Relaxed structures from a DFT study of interstitial H near the interface of Al2O3 on Al0.25Ga0.75N(0001)

They can include metastable forms and reference structures, such as a clean host or a free molecule. Learned potentials proposed many of the starting structures, and made any amorphous part.

A periodic cell (Al71Ga56H5N75O79, charge -1), relaxed in r2SCAN:
286
Lattice="11.4785 0 0 -0.4415 11.47 0 -0.3357 -0.4538 23.5157" pbc="T T T"
N 3.486 0.886 0.015
N 5.572 3.176 0.042
N 8.716 2.398 0.148
N 2.524 4 0.114
N 10.941 4.796 0.103
N 7.839 5.494 0.067
N 0.796 10.09 0.063
N 0.35 1.683 0.192
N 4.705 6.289 0.207
N 6.917 8.592 0.186
N 6.53 0.163 0.313
N 1.729 7.081 0.275
N 10.034 7.844 0.326
N 3.945 9.326 0.252
N 9.108 10.923 0.324
Al 5.168 1.458 0.723
Ga 2.176 2.179 0.714
Ga 10.468 3.009 0.74
Ga 7.342 3.72 0.682
Ga 4.316 4.462 0.763
Ga 1.212 5.252 0.794
Ga 9.564 5.999 0.804
Ga 6.535 6.761 0.779
Al 3.48 7.573 0.842
Ga 0.348 8.352 0.849
Ga 2.561 10.622 0.753
Ga 10.95 11.339 0.801
Al 8.277 0.719 0.874
Ga 8.662 9.094 0.896
Al 5.659 9.835 0.856
N 5.161 1.39 2.668
N 2.141 2.167 2.692
N 10.504 2.969 2.696
N 7.387 3.725 2.684
N 4.303 4.488 2.723
N 1.227 5.303 2.75
N 6.512 6.797 2.734
N 3.386 7.558 2.729
N 5.65 9.891 2.743
N 2.541 10.666 2.716
N 10.938 11.37 2.745
N 8.229 0.681 2.754
N 9.601 6.013 2.76
N 0.382 8.305 2.79
N 8.714 9.09 2.813
Al 6.492 0.182 3.336
Al 3.431 0.93 3.329
Ga 0.353 1.697 3.347
Ga 8.723 2.474 3.349
Ga 5.627 3.192 3.315
Ga 2.535 3.974 3.337
Ga 4.741 6.282 3.348
Ga 3.858 9.363 3.344
Ga 10.937 4.745 3.374
Ga 7.821 5.5 3.355
Al 1.67 7.043 3.369
Ga 10.057 7.805 3.38
Ga 6.941 8.578 3.403
Ga 0.798 10.114 3.393
Ga 9.152 10.89 3.389
N 6.51 0.175 5.234
N 3.392 0.892 5.243
N 0.297 1.719 5.303
N 8.771 2.474 5.307
N 5.633 3.212 5.272
N 2.528 3.973 5.288
N 10.912 4.703 5.333
N 7.799 5.542 5.307
N 4.784 6.313 5.304
N 1.652 7.033 5.265
N 10.022 7.835 5.331
N 3.828 9.384 5.293
N 0.814 10.123 5.338
N 9.16 10.835 5.341
N 6.978 8.559 5.352
Ga 8.273 0.678 5.923
Ga 5.163 1.427 5.894
Ga 2.084 2.184 5.936
Al 10.491 2.955 5.945
Ga 7.404 3.732 5.917
Ga 4.306 4.504 5.883
Ga 1.206 5.253 5.943
Ga 9.592 6.023 5.923
Al 6.519 6.804 5.909
Ga 3.416 7.578 5.912
Ga 0.335 8.323 5.937
Al 8.722 9.083 5.932
Ga 5.622 9.865 5.914
Al 2.54 10.629 5.923
Ga 11.376 -0.084 5.958
N 5.149 1.442 7.837
N 4.252 4.494 7.82
N 6.524 6.806 7.793
N 8.741 9.094 7.826
N 2.557 10.603 7.821
N -0.071 -0.054 7.913
N 8.274 0.702 7.877
N 2.042 2.216 7.906
N 10.485 2.901 7.853
N 7.429 3.699 7.866
N 1.23 5.226 7.912
N 9.602 6.01 7.863
N 3.419 7.62 7.859
N 0.336 8.31 7.883
N 5.574 9.871 7.857
Ga 5.614 3.232 8.434
Ga 4.748 6.298 8.412
Ga 6.488 0.192 8.501
Ga 3.389 0.921 8.51
Al 0.315 1.685 8.543
Al 8.736 2.444 8.467
Al 2.547 3.962 8.454
Ga 10.889 4.716 8.511
Ga 7.824 5.522 8.481
Ga 1.67 7.047 8.51
Ga 10.046 7.789 8.513
Ga 6.95 8.616 8.451
Al 3.846 9.372 8.471
Ga 0.795 10.092 8.535
Ga 9.182 10.882 8.504
N 8.763 2.457 10.344
N 2.606 3.963 10.344
N 4.757 6.276 10.323
N 6.446 0.208 10.449
N 5.581 3.274 10.356
N 7.794 5.539 10.429
N 6.924 8.699 10.384
N 3.845 9.406 10.361
N 9.206 10.881 10.444
N 3.366 0.889 10.473
N 0.285 1.676 10.491
N 10.851 4.693 10.479
N 1.687 7.019 10.481
N 10.052 7.757 10.457
N 0.837 10.04 10.495
Ga 7.382 3.707 10.926
Al 4.324 4.549 10.947
Ga 1.216 5.188 10.89
Ga 6.482 6.865 10.983
Ga 3.492 7.589 10.993
Ga 8.739 9.109 11.008
Al 5.578 9.919 10.999
Ga 8.261 0.679 11.073
Ga 5.126 1.527 11.058
Ga 2.072 2.218 11.054
Al 10.435 2.924 11.064
Ga 0.335 8.249 11.149
Al 2.545 10.595 11.096
Ga -0.07 -0.189 11.194
Ga 9.522 6.011 11.191
H 8.273 0.623 12.602
O 7.339 3.327 12.726
O 4.503 4.7 12.678
O 1.14 4.963 12.713
O 6.579 7.378 12.748
O 5.307 9.958 12.733
O 3.903 7.484 12.784
O 9.077 8.974 12.828
O 4.792 1.997 12.864
O 10.399 2.966 12.884
O 2.566 10.772 12.876
O 1.876 2.386 12.976
O 8.994 6.15 13.022
O 0.259 7.862 13.043
O -0.246 10.726 13.001
Al 8.142 7.681 13.569
Al 0.521 3.527 13.653
Al 5.722 3.519 13.727
Al 5.29 8.363 13.713
Al 8.705 2.844 13.792
Al 4.111 6.019 13.813
Al 0.895 6.359 13.779
Al 3.357 2.128 13.939
Al 4.132 10.82 13.851
Al 10.59 9.169 13.966
Al 1.168 11.123 14.175
H 6.032 4.91 14.464
O 8.772 1.241 14.6
O -0.338 5.406 14.616
O 2.474 6.145 14.634
Al 9.367 5.752 14.804
O 6.996 8.63 14.768
O 5.614 0.361 14.862
O 3.185 0.611 14.934
O 4.106 3.424 14.874
O 4.197 9.369 14.858
O 9.007 4.024 15.021
O 5.082 6.941 14.972
O 9.628 7.643 14.997
O 0.521 0.788 15.094
O 6.823 2.779 15.087
O 0.775 9.618 15.119
O 9.533 10.206 15.135
Al 10.24 0.455 15.248
O 0.843 3.357 15.392
Al 7.113 1.046 15.459
O 7.617 5.976 15.682
Al 8.055 9.59 15.855
Al 6.531 7.319 16.036
Al 7.451 4.18 16.1
Al -0.077 4.771 16.332
Al 4.567 0.746 16.363
Al 2.419 6.349 16.394
Al 4.051 9.043 16.54
O 7.33 11.042 16.458
Al 0.58 1.947 16.567
Al 4.343 3.825 16.57
O 2.556 8.096 16.747
O 10.34 1.304 16.776
O 9.827 5.72 16.849
Al 1.018 9.088 16.773
O 0.813 6.149 16.881
Al 9.647 7.495 16.912
O 8.025 8.263 17.023
O 6.157 1.331 17.079
O 3.812 2.233 17.145
O 5.922 4.385 17.204
O 3.29 5.097 17.292
O 5.345 8.012 17.264
O 10.837 8.771 17.314
O 3.963 10.657 17.32
O -0.174 3.435 17.557
O 8.497 3.727 17.622
Al 9.612 2.407 17.936
Al 7.175 0.307 17.971
O 1.523 1.335 18.02
O 1.584 9.8 18.369
Al 9.078 5.245 18.529
O 8.5 1.135 18.671
Al 3.262 2.223 18.815
O 9.719 7.143 18.891
Al 5.894 4.533 19.008
Al 5.071 7.588 18.96
Al 10.279 9.207 18.977
Al 1.53 -0.091 19.103
O 5.913 10.706 19.113
O 2.114 3.595 19.226
Al 2.93 5.224 19.229
O 8.694 10.039 19.242
Al 4.095 10.568 19.217
O -0.624 10.927 19.176
Al 0.284 3.375 19.334
O 4.659 5.917 19.295
O 3.748 8.728 19.31
O 1.685 6.562 19.375
O 3.403 0.518 19.492
O 10.566 2.077 19.476
O 4.794 3.189 19.531
O 10.633 4.848 19.513
Al 1.949 8.364 19.535
Al 9.862 0.407 19.565
O 7.522 5.115 19.563
Al -0.186 6.582 19.698
Al 7.119 9.591 19.72
O 6.506 8 19.821
O 0.124 8.439 19.966
O 1.58 -0.349 21.026
O 6.704 1.981 21.223
O 0.542 3.528 21.221
O 3.044 5.043 21.174
O 3.991 10.533 21.21
O 9.303 0.535 21.297
O 3.401 2.204 21.43
Al 5.221 2.853 21.401
O 5.789 4.672 21.438
O 2.045 8.583 21.361
Al 3.183 0.374 21.544
O 8.921 3.763 21.468
Al 7.58 5.042 21.495
O 10.822 6.294 21.467
O 7.231 9.672 21.499
O 8.016 6.834 21.608
O 4.823 7.55 21.604
O 10.017 9.195 21.629
Al 0.469 9.513 21.627
Al 2.236 3.558 21.742
Al 10.582 4.468 21.692
Al 8.325 2.035 21.764
Al 6.623 7.988 21.756
Al 4.466 5.807 21.854
Al 3.671 8.918 21.898
Al 9.623 7.458 22.012
Al 8.743 10.396 22.017
H 0.007 1.205 22.686
H 6.219 -0.31 22.803
H 1.357 6.652 22.769

A periodic cell (Al71Ga56H5N75O79, net moment 1 μB), relaxed in r2SCAN:
286
Lattice="11.4785 0 0 -0.4415 11.47 0 -0.3357 -0.4538 23.5157" pbc="T T T"
N 3.491 0.88 0.017
N 5.573 3.174 0.031
N 8.72 2.399 0.146
N 2.526 3.997 0.122
N 10.946 4.794 0.107
N 7.838 5.492 0.058
N 0.799 10.088 0.058
N 0.356 1.681 0.186
N 4.71 6.287 0.193
N 6.917 8.592 0.179
N 6.535 0.163 0.308
N 1.735 7.079 0.269
N 10.037 7.843 0.32
N 3.949 9.327 0.25
N 9.11 10.92 0.32
Al 5.173 1.454 0.725
Ga 2.181 2.175 0.718
Ga 10.475 3.004 0.74
Ga 7.346 3.717 0.682
Ga 4.32 4.463 0.761
Ga 1.218 5.253 0.798
Ga 9.568 5.998 0.802
Ga 6.536 6.762 0.773
Al 3.488 7.571 0.837
Ga 0.353 8.349 0.842
Ga 2.564 10.619 0.757
Ga 10.953 11.338 0.794
Al 8.282 0.718 0.872
Ga 8.664 9.091 0.893
Al 5.665 9.836 0.855
N 8.242 0.68 2.748
N 5.176 1.391 2.666
N 2.159 2.163 2.69
N 10.52 2.965 2.692
N 7.4 3.725 2.676
N 4.323 4.488 2.718
N 1.245 5.3 2.748
N 6.526 6.796 2.726
N 3.405 7.556 2.721
N 5.664 9.892 2.739
N 2.557 10.666 2.715
N 10.952 11.368 2.735
N 9.615 6.01 2.753
N 0.399 8.304 2.781
N 8.727 9.089 2.807
Al 6.507 0.182 3.334
Al 3.45 0.929 3.33
Ga 0.372 1.693 3.339
Ga 8.737 2.472 3.339
Ga 5.644 3.191 3.315
Ga 2.556 3.97 3.33
Ga 7.835 5.499 3.348
Ga 4.758 6.28 3.346
Ga 3.874 9.36 3.34
Ga 10.956 4.742 3.366
Al 1.691 7.043 3.358
Ga 10.074 7.804 3.368
Ga 6.954 8.577 3.395
Ga 0.813 10.114 3.384
Ga 9.168 10.892 3.379
N 6.533 0.176 5.233
N 3.421 0.893 5.247
N 1.686 7.034 5.25
N 0.331 1.713 5.294
N 8.791 2.472 5.295
N 5.662 3.211 5.273
N 2.566 3.967 5.279
N 10.945 4.698 5.324
N 7.824 5.541 5.3
N 4.811 6.31 5.303
N 10.05 7.837 5.318
N 6.999 8.559 5.343
N 3.852 9.383 5.29
N 0.841 10.127 5.327
N 9.185 10.84 5.329
Ga -0.076 -0.087 5.95
Ga 8.298 0.677 5.916
Ga 5.191 1.429 5.897
Ga 2.113 2.188 5.934
Al 10.517 2.943 5.917
Ga 7.432 3.732 5.91
Ga 4.338 4.502 5.884
Ga 1.25 5.253 5.918
Ga 9.623 6.021 5.9
Al 6.547 6.803 5.901
Ga 3.445 7.577 5.908
Ga 0.37 8.324 5.91
Al 8.746 9.088 5.906
Ga 5.645 9.865 5.904
Al 2.566 10.629 5.915
N 5.184 1.448 7.85
N 10.514 2.872 7.815
N 4.302 4.492 7.828
N 9.655 6.005 7.84
N 6.562 6.807 7.79
N 8.767 9.105 7.795
N 2.589 10.605 7.817
N -0.038 -0.062 7.91
N 8.302 0.702 7.876
N 2.079 2.224 7.916
N 7.468 3.702 7.867
N 1.303 5.223 7.879
N 3.459 7.619 7.862
N 0.388 8.313 7.852
N 5.601 9.875 7.851
Al 8.773 2.444 8.448
Ga 5.66 3.237 8.438
Ga 10.965 4.686 8.422
Ga 4.787 6.297 8.409
Ga 10.09 7.807 8.447
Ga 6.985 8.623 8.422
Ga 6.521 0.187 8.494
Ga 3.419 0.918 8.5
Al 0.349 1.68 8.527
Al 2.603 3.967 8.469
Ga 7.879 5.529 8.466
Ga 1.702 7.042 8.491
Al 3.877 9.374 8.464
Ga 0.83 10.086 8.526
Ga 9.212 10.88 8.492
N 8.799 2.464 10.34
N 10.992 4.6 10.343
N 4.803 6.282 10.333
N 5.647 3.275 10.385
N 2.701 3.971 10.388
N 7.874 5.559 10.429
N 10.107 7.811 10.369
N 6.961 8.713 10.357
N 3.875 9.409 10.363
N 9.226 10.883 10.447
N 6.479 0.201 10.457
N 3.399 0.886 10.473
N 0.328 1.658 10.486
N 1.714 7.012 10.473
N 0.878 10.039 10.494
Ga 7.452 3.73 10.901
Ga 1.267 5.176 10.883
Ga 6.542 6.89 10.938
Ga 5.152 1.514 11.018
Ga 2.109 2.219 11.039
Al 10.488 2.919 11.023
Al 4.418 4.566 10.984
Ga 3.511 7.591 10.963
Ga 8.777 9.088 10.974
Al 5.611 9.907 10.993
Ga 8.296 0.682 11.057
Ga 9.728 5.991 11.075
Ga 0.359 8.248 11.132
Al 2.573 10.596 11.104
Ga -0.039 -0.195 11.165
H 8.279 0.728 12.593
O 1.133 4.955 12.726
O 6.569 7.414 12.708
O 5.32 9.916 12.736
O 4.766 2.028 12.849
O 7.374 3.499 12.786
O 4.744 4.775 12.758
O 3.845 7.477 12.778
O 9.086 8.895 12.808
O 10.41 2.969 12.871
O 2.584 10.793 12.902
O 1.891 2.392 12.974
O -0.251 10.728 12.981
H 7.877 5.381 13.103
O 0.23 7.893 13.056
O 8.577 5.994 13.371
Al 5.684 3.403 13.636
Al 0.537 3.499 13.64
Al 8.084 7.725 13.632
Al 5.274 8.295 13.694
Al 8.783 2.882 13.79
Al 3.953 6.034 13.805
Al 0.767 6.35 13.768
Al 4.151 10.74 13.839
Al 10.582 9.206 13.932
Al 3.339 2.151 13.975
Al 1.133 11.165 14.176
O 8.681 1.292 14.619
O 11.024 5.414 14.635
O 2.362 6.166 14.645
O 5.538 0.392 14.828
O 4.127 3.535 14.845
O 6.924 8.572 14.806
O 5.093 6.767 14.911
O 4.211 9.305 14.871
O 3.098 0.684 14.992
O 0.429 0.824 15.039
Al 9.25 5.712 15.045
O 9.514 7.609 15.037
O 6.662 2.905 15.09
O 0.727 9.672 15.13
O 9.455 10.2 15.092
Al 10.159 0.453 15.248
O 8.988 3.936 15.152
Al 7.037 1.083 15.437
O 0.841 3.37 15.384
O 7.457 5.82 15.8
Al 8.002 9.559 15.873
Al 6.459 7.244 16.069
Al 7.426 4.077 16.283
Al -0.108 4.744 16.325
Al 4.503 0.756 16.365
Al 2.332 6.358 16.415
O 7.271 11.034 16.416
Al 0.544 1.933 16.551
Al 4.307 3.852 16.596
Al 3.995 9.039 16.564
O 2.483 8.108 16.731
O 10.303 1.278 16.777
Al 0.966 9.131 16.781
O 9.746 5.721 16.884
O 0.735 6.128 16.917
O 6.141 1.347 17.045
Al 9.606 7.513 16.981
O 7.956 8.226 17.043
O 3.785 2.256 17.139
O 5.261 7.948 17.242
O 5.873 4.328 17.295
O 3.253 5.128 17.285
O 10.786 8.803 17.323
O 3.939 10.666 17.305
O -0.216 3.412 17.544
O 8.477 3.694 17.725
Al 7.154 0.303 17.944
O 1.49 1.319 17.988
Al 9.611 2.382 17.957
O 1.558 9.814 18.367
Al 9.052 5.244 18.59
O 8.482 1.112 18.66
Al 3.262 2.234 18.83
O 9.706 7.149 18.906
Al 5.042 7.579 18.968
Al 10.266 9.219 19.013
Al 1.512 -0.078 19.106
Al 5.859 4.526 19.102
O 5.891 10.707 19.088
O 2.093 3.594 19.2
Al 2.899 5.227 19.242
O 8.672 10.036 19.224
Al 4.075 10.575 19.224
O -0.64 10.929 19.203
Al 0.268 3.369 19.333
O 4.623 5.913 19.317
O 3.727 8.738 19.274
O 1.676 6.571 19.37
O 3.383 0.525 19.474
O 10.555 2.064 19.484
O 10.631 4.851 19.499
Al 1.935 8.374 19.532
Al 9.837 0.396 19.574
O 4.764 3.164 19.561
O 7.501 5.134 19.589
Al -0.188 6.58 19.699
Al 7.097 9.598 19.714
O 6.486 8.005 19.801
O 0.12 8.436 19.965
O 1.574 -0.346 21.027
O 6.702 1.986 21.219
O 0.535 3.526 21.215
O 3.02 5.036 21.175
O 3.979 10.534 21.194
O 9.283 0.53 21.296
O 3.377 2.195 21.438
Al 5.208 2.833 21.435
O 5.775 4.667 21.409
O 2.044 8.588 21.353
O 8.921 3.766 21.466
Al 7.575 5.045 21.52
O 10.813 6.289 21.461
O 7.216 9.675 21.488
Al 3.168 0.372 21.558
O 8.008 6.841 21.604
O 4.811 7.554 21.587
O 10.005 9.195 21.609
Al 0.468 9.516 21.632
Al 10.581 4.465 21.709
Al 8.322 2.037 21.767
Al 2.222 3.552 21.759
Al 4.451 5.807 21.841
Al 6.615 7.989 21.752
Al 3.666 8.923 21.903
Al 9.618 7.457 22.01
Al 8.73 10.392 22.018
H 0.016 1.205 22.679
H 6.225 -0.308 22.798
H 1.365 6.646 22.764

A periodic cell (Al71Ga56H5N75O79, charge -1), relaxed in r2SCAN:
286
Lattice="11.4785 0 0 -0.4415 11.47 0 -0.3357 -0.4538 23.5157" pbc="T T T"
N 3.497 0.888 0.018
N 5.58 3.18 0.041
N 8.725 2.401 0.149
N 2.531 4.001 0.121
N 10.95 4.797 0.108
N 7.846 5.497 0.068
N 0.805 10.091 0.061
N 0.358 1.685 0.192
N 4.714 6.292 0.204
N 6.925 8.595 0.187
N 6.538 0.167 0.315
N 1.738 7.082 0.275
N 10.044 7.846 0.326
N 3.955 9.331 0.258
N 9.116 10.924 0.326
Al 5.177 1.461 0.729
Ga 2.183 2.18 0.722
Ga 10.477 3.009 0.746
Ga 7.35 3.721 0.689
Ga 4.323 4.466 0.766
Ga 1.22 5.255 0.801
Ga 9.573 6.001 0.808
Ga 6.541 6.765 0.781
Al 3.489 7.575 0.843
Ga 2.569 10.625 0.758
Ga 10.958 11.341 0.802
Al 8.286 0.722 0.878
Ga 0.357 8.354 0.851
Ga 8.67 9.094 0.899
Al 5.67 9.839 0.863
N 5.166 1.395 2.67
N 2.147 2.17 2.697
N 10.511 2.971 2.699
N 7.393 3.726 2.686
N 4.309 4.491 2.724
N 6.518 6.799 2.733
N 3.393 7.56 2.727
N 5.657 9.896 2.746
N 2.547 10.672 2.716
N 10.943 11.375 2.744
N 8.236 0.684 2.754
N 1.234 5.305 2.752
N 9.608 6.014 2.76
N 0.391 8.309 2.79
N 8.721 9.093 2.813
Al 6.499 0.188 3.339
Al 3.437 0.935 3.336
Ga 5.632 3.195 3.32
Ga 2.541 3.977 3.344
Ga 3.862 9.366 3.343
Ga 0.359 1.7 3.356
Ga 8.731 2.475 3.354
Ga 10.945 4.746 3.38
Ga 7.827 5.502 3.358
Ga 4.746 6.284 3.35
Al 1.678 7.045 3.371
Ga 10.065 7.808 3.38
Ga 6.948 8.581 3.404
Ga 0.803 10.12 3.394
Ga 9.159 10.894 3.392
N 6.514 0.186 5.234
N 3.396 0.9 5.25
N 0.303 1.723 5.313
N 8.779 2.473 5.31
N 5.635 3.216 5.274
N 2.534 3.977 5.294
N 10.92 4.703 5.335
N 7.804 5.542 5.307
N 4.787 6.315 5.303
N 1.659 7.033 5.264
N 10.029 7.84 5.326
N 6.98 8.563 5.35
N 3.825 9.389 5.287
N 0.817 10.134 5.335
N 9.165 10.84 5.34
Ga 8.278 0.678 5.933
Ga 5.167 1.432 5.904
Ga 7.407 3.727 5.915
Ga 4.31 4.508 5.892
Ga 9.6 6.026 5.919
Al 6.522 6.806 5.907
Ga 3.422 7.583 5.913
Ga 0.346 8.331 5.926
Al 8.728 9.087 5.929
Ga 5.619 9.874 5.903
Al 2.541 10.636 5.924
Ga 11.378 -0.081 5.97
Ga 2.088 2.193 5.951
Al 10.496 2.959 5.956
Ga 1.212 5.256 5.954
N 4.257 4.497 7.829
N 6.523 6.806 7.786
N 8.745 9.096 7.816
N 5.56 9.889 7.835
N 2.555 10.615 7.821
N -0.074 -0.049 7.925
N 8.276 0.697 7.889
N 5.146 1.45 7.85
N 2.042 2.231 7.925
N 10.486 2.905 7.864
N 7.429 3.683 7.859
N 1.238 5.228 7.923
N 9.61 6.014 7.852
N 3.426 7.627 7.857
N 0.357 8.325 7.861
Ga 5.617 3.239 8.444
Ga 4.749 6.303 8.418
Ga 6.94 8.633 8.423
Ga 6.486 0.192 8.504
Ga 3.382 0.927 8.516
Al 8.74 2.438 8.475
Al 2.559 3.974 8.487
Ga 10.89 4.726 8.527
Ga 7.831 5.512 8.454
Ga 1.673 7.057 8.505
Ga 10.069 7.799 8.491
Al 3.842 9.382 8.469
Ga 0.798 10.099 8.542
Ga 9.182 10.869 8.527
Al 0.315 1.689 8.559
N 4.757 6.284 10.33
N 6.865 8.757 10.323
N 8.769 2.439 10.36
N 5.583 3.272 10.38
N 2.636 3.986 10.393
N 7.784 5.481 10.378
N 10.148 7.777 10.405
N 3.822 9.42 10.363
N 6.433 0.217 10.461
N 3.35 0.902 10.485
N 0.284 1.682 10.507
N 10.849 4.709 10.492
N 1.702 7.027 10.467
N 0.845 10.063 10.503
N 9.195 10.849 10.47
Ga 7.395 3.692 10.915
Ga 1.21 5.211 10.894
Ga 6.521 6.896 10.925
Ga 5.105 1.522 11.032
Al 4.37 4.574 10.99
Ga 3.49 7.595 10.983
Ga 8.741 9.031 11.031
Al 5.556 9.922 10.98
Ga 8.265 0.653 11.079
Ga 2.063 2.239 11.078
Al 10.443 2.94 11.063
Ga 0.369 8.266 11.141
Al 2.537 10.611 11.113
Ga -0.084 -0.2 11.214
Ga 9.469 6.079 11.185
H 8.226 7.419 11.579
H 8.247 0.652 12.613
O 1.173 5.008 12.725
O 6.367 7.253 12.731
O 5.295 9.9 12.726
O 7.338 3.374 12.759
O 4.708 4.755 12.759
O 3.753 7.484 12.81
O 4.733 2.022 12.858
O 10.405 2.991 12.891
O 9.079 9.01 12.907
O 2.581 10.798 12.908
O 1.866 2.444 13.002
O 0.252 7.875 13.039
O -0.241 10.721 13.014
O 8.994 6.051 13.101
Al 8.039 7.604 13.262
Al 5.693 3.39 13.63
Al 0.506 3.601 13.697
Al 5.238 8.288 13.703
Al 8.766 2.888 13.779
Al 3.964 6.028 13.81
Al 0.833 6.382 13.797
Al 4.153 10.759 13.837
Al 3.314 2.175 13.992
Al 10.565 9.125 14.01
Al 1.141 11.141 14.188
O 8.717 1.291 14.625
O -0.336 5.312 14.614
O 2.389 6.149 14.689
O 6.991 8.511 14.691
O 5.568 0.401 14.811
Al 9.353 5.75 14.848
O 4.156 3.533 14.858
O 4.226 9.325 14.878
O 3.13 0.687 14.996
O 5.053 6.774 14.96
O 0.47 0.799 15.08
O 6.708 2.914 15.087
O 9.053 3.963 15.104
O 9.836 7.6 15.075
O 0.802 9.651 15.151
O 9.52 10.197 15.169
Al 10.194 0.446 15.258
Al 7.069 1.081 15.423
O 0.89 3.345 15.428
O 7.534 5.84 15.575
Al 8.022 9.516 15.779
Al 6.531 7.236 15.978
Al 7.516 4.133 16.202
Al 4.536 0.756 16.35
Al -0.103 4.732 16.352
Al 2.362 6.343 16.449
O 7.264 10.977 16.377
Al 0.571 1.924 16.565
Al 4.361 3.86 16.595
Al 4.046 9.027 16.566
O 10.327 1.281 16.788
O 2.535 8.092 16.775
Al 1.024 9.133 16.801
O 9.766 5.7 16.863
O 0.757 6.114 16.939
Al 9.716 7.498 16.913
O 8.032 8.17 16.945
O 6.177 1.333 17.033
O 3.832 2.261 17.143
O 5.939 4.401 17.245
O 5.349 7.966 17.223
O 3.283 5.108 17.315
O 3.967 10.664 17.303
O 10.863 8.797 17.362
O -0.202 3.404 17.57
O 8.494 3.701 17.699
Al 7.183 0.259 17.905
O 1.523 1.328 18.02
Al 9.617 2.38 17.956
O 1.61 9.822 18.396
O 8.496 1.087 18.638
Al 9.088 5.257 18.567
Al 3.27 2.232 18.816
O 9.748 7.143 18.903
Al 5.093 7.581 18.935
Al 10.286 9.198 19.015
Al 1.531 -0.081 19.126
Al 5.899 4.544 19.055
O 5.913 10.702 19.085
O 2.11 3.591 19.228
Al 2.939 5.219 19.249
O 8.69 10.02 19.227
Al 4.095 10.572 19.212
O -0.62 10.92 19.217
Al 0.28 3.358 19.345
O 4.663 5.923 19.316
O 3.771 8.729 19.276
O 1.708 6.566 19.385
O 3.417 0.532 19.489
O 10.552 2.06 19.496
O 4.789 3.196 19.54
O 10.649 4.845 19.523
Al 1.973 8.369 19.54
Al 9.849 0.385 19.567
O 7.532 5.135 19.584
Al -0.159 6.579 19.705
Al 7.114 9.602 19.725
O 6.514 8.004 19.811
O 0.15 8.438 19.986
O 1.598 -0.34 21.037
O 6.711 1.991 21.221
O 0.547 3.515 21.228
O 3.048 5.037 21.181
O 4.004 10.535 21.2
O 9.287 0.526 21.294
O 3.409 2.205 21.44
Al 5.225 2.853 21.418
O 5.796 4.676 21.43
O 2.073 8.592 21.361
O 8.93 3.765 21.474
Al 7.59 5.047 21.515
O 10.835 6.292 21.472
O 7.227 9.678 21.5
Al 3.198 0.378 21.553
O 8.025 6.841 21.613
O 4.834 7.557 21.606
O 10.017 9.195 21.617
Al 0.487 9.514 21.628
Al 10.592 4.466 21.701
Al 8.331 2.037 21.768
Al 2.24 3.553 21.753
Al 6.631 7.989 21.757
Al 4.472 5.813 21.851
Al 3.691 8.927 21.91
Al 9.636 7.458 22.014
Al 8.743 10.393 22.023
H 0.019 1.21 22.686
H 6.228 -0.306 22.805
H 1.365 6.65 22.77
